Relaxed crystal structures

LaSbS3 (P21/c), relaxed in r2SCAN:
{"group": "P2_1/n", "cell": {"a": 4.245, "b": 7.802, "c": 14.516, "beta": 89.35}, "sites": [["La", "4e", 0.245, 0.4158, 0.8513], ["Sb", "4e", 0.322, 0.1234, 0.0753], ["S", "4e", 0.2596, 0.3242, 0.2017], ["S", "4e", 0.2418, 0.1715, 0.4881], ["S", "4e", 0.2386, 0.0278, 0.8436]]}

RbNaTe5 (Cm), relaxed in r2SCAN:
{"group": "Cm", "cell": {"a": 11.143, "b": 9.256, "c": 5.689, "beta": 113.09}, "sites": [["Rb", "2a", 0, 0, 0], ["Na", "2a", 0.4183, 0, 0.7988], ["Te", "2a", 0.6828, 0, 0.3337], ["Te", "4b", 0.0804, 0.2716, 0.5734], ["Te", "4b", 0.2682, 0.2459, 0.0647]]}

LaSbS3 (Pna21), relaxed in r2SCAN:
{"group": "Pna2_1", "cell": {"a": 7.707, "b": 14.467, "c": 4.371}, "sites": [["La", "4a", 0.0796, 0.1514, 0], ["Sb", "4a", 0.1202, 0.4277, 0.378], ["S", "4a", 0.0334, 0.6558, 0.4676], ["S", "4a", 0.1678, 0.0106, 0.5184], ["S", "4a", 0.1784, 0.8011, 0.9872]]}
